Relaxed structures from a DFT study of ClF3 adsorbed on bare MgO(100)

They can include metastable forms and reference structures, such as a clean host or a free molecule. Learned potentials proposed many of the starting structures, and made any amorphous part.

A slab (ClF3Mg48O48), relaxed in r2SCAN+rVV10 with the first 32 atoms held:
100
Lattice="11.8655 0 0 0 11.8655 0 0 0 25" pbc="T T F"
O 1.464 1.476 5
O 4.431 1.476 5
O 7.397 1.476 5
O 10.364 1.476 5
Mg 2.948 2.96 5.04
Mg 5.915 2.96 5.04
Mg 8.881 2.96 5.04
Mg 11.847 2.96 5.04
O 1.464 4.442 5
O 4.431 4.442 5
O 7.397 4.442 5
O 10.364 4.442 5
Mg 2.948 5.926 5.04
Mg 5.915 5.926 5.04
Mg 8.881 5.926 5.04
Mg 11.847 5.926 5.04
O 1.464 7.408 5
O 4.431 7.408 5
O 7.397 7.408 5
O 10.364 7.408 5
Mg 2.948 8.892 5.04
Mg 5.915 8.892 5.04
Mg 8.881 8.892 5.04
Mg 11.847 8.892 5.04
O 1.464 10.375 5
O 4.431 10.375 5
O 7.397 10.375 5
O 10.364 10.375 5
Mg 2.948 11.859 5.04
Mg 5.915 11.859 5.04
Mg 8.881 11.859 5.04
Mg 11.847 11.859 5.04
O 2.932 0.008 7.137
Mg 1.464 1.476 7.064
Mg 4.431 1.482 7.135
Mg 7.397 1.476 7.116
Mg 10.364 1.471 7.134
O 11.863 2.944 7.137
O 5.912 2.96 7.118
O 8.882 2.963 7.114
Mg 1.47 4.442 7.135
Mg 4.433 4.444 7.125
Mg 7.396 4.445 7.119
Mg 10.355 4.452 7.113
O 2.949 5.924 7.118
O 5.916 5.928 7.115
O 8.879 5.928 7.115
O 11.844 5.925 7.114
Mg 1.465 7.409 7.116
Mg 4.434 7.407 7.119
Mg 7.397 7.409 7.117
Mg 10.362 7.411 7.119
O 2.951 8.893 7.114
O 5.916 8.89 7.115
O 8.879 8.89 7.115
O 11.847 8.894 7.118
Mg 1.459 10.375 7.134
Mg 4.441 10.366 7.113
Mg 7.4 10.373 7.119
Mg 10.362 10.374 7.125
O 5.913 11.855 7.114
O 8.883 11.858 7.118
O -0.001 0.01 7.155
O 2.93 2.942 7.154
O 4.435 1.457 9.22
O 7.398 1.476 9.231
O 10.361 1.495 9.219
Mg 5.925 2.958 9.206
Mg 8.869 2.961 9.199
Mg 11.783 3.024 9.199
O 1.446 4.446 9.219
O 7.399 4.442 9.233
O 4.453 4.465 9.225
O 10.349 4.458 9.229
Mg 2.946 5.936 9.205
Mg 5.918 5.929 9.202
Mg 8.877 5.93 9.201
Mg 11.846 5.939 9.199
O 1.465 7.409 9.231
O 4.431 7.411 9.233
O 7.398 7.409 9.235
O 10.364 7.408 9.233
Mg 2.949 8.88 9.199
Mg 5.919 8.888 9.201
Mg 8.877 8.889 9.202
Mg 11.849 8.882 9.205
O 1.484 10.372 9.22
O 4.446 10.36 9.229
O 7.396 10.376 9.233
O 10.342 10.353 9.225
Mg 3.013 11.794 9.198
Mg 5.927 11.857 9.199
Mg 8.871 11.861 9.205
Mg 3.022 3.033 9.315
Mg 11.774 11.785 9.313
O 1.467 1.475 9.441
F 0.147 0.167 11.331
F 2.77 2.793 11.331
Cl 1.456 1.482 11.378
F 1.445 1.493 13.139

A slab (ClF3Mg48O48), relaxed in r2SCAN+rVV10 with the first 32 atoms held:
100
Lattice="11.8655 0 0 0 11.8655 0 0 0 25" pbc="T T F"
O 1.464 1.476 5
O 4.431 1.476 5
O 7.397 1.476 5
O 10.364 1.476 5
Mg 2.948 2.96 5.04
Mg 5.915 2.96 5.04
Mg 8.881 2.96 5.04
Mg 11.847 2.96 5.04
O 1.464 4.442 5
O 4.431 4.442 5
O 7.397 4.442 5
O 10.364 4.442 5
Mg 2.948 5.926 5.04
Mg 5.915 5.926 5.04
Mg 8.881 5.926 5.04
Mg 11.847 5.926 5.04
O 1.464 7.408 5
O 4.431 7.408 5
O 7.397 7.408 5
O 10.364 7.408 5
Mg 2.948 8.892 5.04
Mg 5.915 8.892 5.04
Mg 8.881 8.892 5.04
Mg 11.847 8.892 5.04
O 1.464 10.375 5
O 4.431 10.375 5
O 7.397 10.375 5
O 10.364 10.375 5
Mg 2.948 11.859 5.04
Mg 5.915 11.859 5.04
Mg 8.881 11.859 5.04
Mg 11.847 11.859 5.04
Mg 1.469 1.472 7.128
Mg 7.387 1.47 7.135
Mg 10.362 1.476 7.128
O 2.943 2.965 7.115
O 5.919 2.966 7.113
O 8.88 2.962 7.116
O 11.839 2.967 7.113
Mg 1.465 4.444 7.128
Mg 4.429 4.442 7.124
Mg 7.397 4.442 7.121
Mg 10.36 4.446 7.122
O 2.944 5.925 7.114
O 5.917 5.924 7.11
O 8.88 5.926 7.114
O 11.844 5.925 7.116
Mg 1.471 7.419 7.135
Mg 4.422 7.421 7.129
Mg 7.395 7.411 7.116
Mg 10.364 7.409 7.121
O 2.946 8.896 7.119
O 5.912 8.894 7.111
O 8.882 8.889 7.11
O 11.839 8.887 7.113
Mg 4.425 10.381 7.101
Mg 7.385 10.384 7.129
Mg 10.364 10.377 7.124
O 2.949 11.858 7.12
O 5.91 11.86 7.12
O 8.881 11.862 7.114
O 11.841 11.863 7.115
Mg 4.428 1.462 7.159
Mg 1.479 10.378 7.159
O 1.413 1.527 9.175
O 4.45 1.525 9.201
O 7.409 1.49 9.231
O 10.353 1.478 9.232
Mg 2.949 2.959 9.235
Mg 5.91 2.973 9.211
Mg 8.876 2.962 9.208
Mg 11.831 2.975 9.211
O 7.398 4.448 9.23
O 10.359 4.447 9.233
O 1.462 4.453 9.232
O 4.432 4.462 9.228
Mg 2.952 5.934 9.209
Mg 5.916 5.928 9.198
Mg 8.88 5.926 9.204
Mg 11.844 5.93 9.208
O 1.451 7.397 9.231
O 4.447 7.408 9.194
O 7.402 7.404 9.224
O 10.357 7.408 9.23
Mg 5.928 8.877 9.211
Mg 8.877 8.89 9.198
Mg 11.833 8.896 9.211
O 1.415 10.356 9.201
O 4.397 10.409 9.157
O 7.398 10.359 9.195
O 10.344 10.374 9.228
Mg 8.872 11.854 9.208
Mg 11.847 11.857 9.235
Mg 5.922 0.034 9.385
Mg 2.907 8.884 9.385
Mg 2.902 0.038 9.465
F 2.682 0.259 11.295
F 3.343 8.861 11.438
F 5.942 11.461 11.438
Cl 4.699 10.105 11.618

A slab (ClF3Mg48O48, net moment 2 μB), relaxed in r2SCAN+rVV10 with the first 32 atoms held:
100
Lattice="11.8655 0 0 0 11.8655 0 0 0 25" pbc="T T F"
O 1.464 1.476 5
O 4.431 1.476 5
O 7.397 1.476 5
O 10.364 1.476 5
Mg 2.948 2.96 5.04
Mg 5.915 2.96 5.04
Mg 8.881 2.96 5.04
Mg 11.847 2.96 5.04
O 1.464 4.442 5
O 4.431 4.442 5
O 7.397 4.442 5
O 10.364 4.442 5
Mg 2.948 5.926 5.04
Mg 5.915 5.926 5.04
Mg 8.881 5.926 5.04
Mg 11.847 5.926 5.04
O 1.464 7.408 5
O 4.431 7.408 5
O 7.397 7.408 5
O 10.364 7.408 5
Mg 2.948 8.892 5.04
Mg 5.915 8.892 5.04
Mg 8.881 8.892 5.04
Mg 11.847 8.892 5.04
O 1.464 10.375 5
O 4.431 10.375 5
O 7.397 10.375 5
O 10.364 10.375 5
Mg 2.948 11.859 5.04
Mg 5.915 11.859 5.04
Mg 8.881 11.859 5.04
Mg 11.847 11.859 5.04
O 11.851 0.003 7.124
Mg 1.478 1.463 7.052
Mg 4.436 1.468 7.15
Mg 7.393 1.474 7.128
Mg 10.362 1.474 7.132
O 11.856 2.95 7.136
O 2.937 2.955 7.123
O 5.917 2.963 7.115
O 8.886 2.963 7.119
Mg 1.467 4.444 7.132
Mg 4.432 4.444 7.118
Mg 7.395 4.443 7.119
Mg 10.354 4.452 7.117
O 2.945 5.925 7.121
O 5.915 5.928 7.114
O 8.88 5.926 7.115
O 11.844 5.92 7.119
Mg 1.466 7.413 7.128
Mg 4.423 7.415 7.137
Mg 7.401 7.405 7.114
Mg 10.363 7.411 7.119
O 2.96 8.903 7.14
O 5.904 8.903 7.127
O 8.878 8.891 7.114
O 11.844 8.89 7.115
Mg 1.473 10.37 7.15
Mg 4.426 10.38 7.056
Mg 7.391 10.383 7.137
Mg 10.362 10.374 7.118
O 5.903 11.846 7.14
O 2.952 11.854 7.144
O 8.882 11.861 7.121
O 1.379 1.561 9.145
O 4.428 1.498 9.206
O 7.415 1.496 9.231
O 10.364 1.483 9.249
Mg 2.979 2.99 9.233
Mg 5.913 2.968 9.203
Mg 8.865 2.964 9.205
Mg 11.783 3.024 9.225
O 1.458 4.442 9.249
O 7.394 4.447 9.233
O 4.431 4.453 9.233
O 10.348 4.458 9.238
Mg 2.949 5.928 9.21
Mg 5.912 5.921 9.2
Mg 8.875 5.931 9.202
Mg 11.843 5.941 9.205
O 1.445 7.391 9.231
O 4.446 7.407 9.223
O 7.407 7.4 9.229
O 10.359 7.413 9.233
Mg 5.962 8.844 9.204
Mg 8.885 8.894 9.2
Mg 11.838 8.894 9.203
O 1.443 10.379 9.207
O 4.428 10.378 9.22
O 7.399 10.361 9.223
O 10.354 10.375 9.233
Mg 11.816 11.827 9.233
Mg 8.878 11.857 9.21
Mg 2.921 0.02 9.338
Mg 5.971 0.057 9.351
Mg 2.884 8.835 9.351
F 2.153 0.791 10.947
F 3.178 9.027 11.413
F 5.78 11.629 11.413
Cl 4.491 10.316 11.557
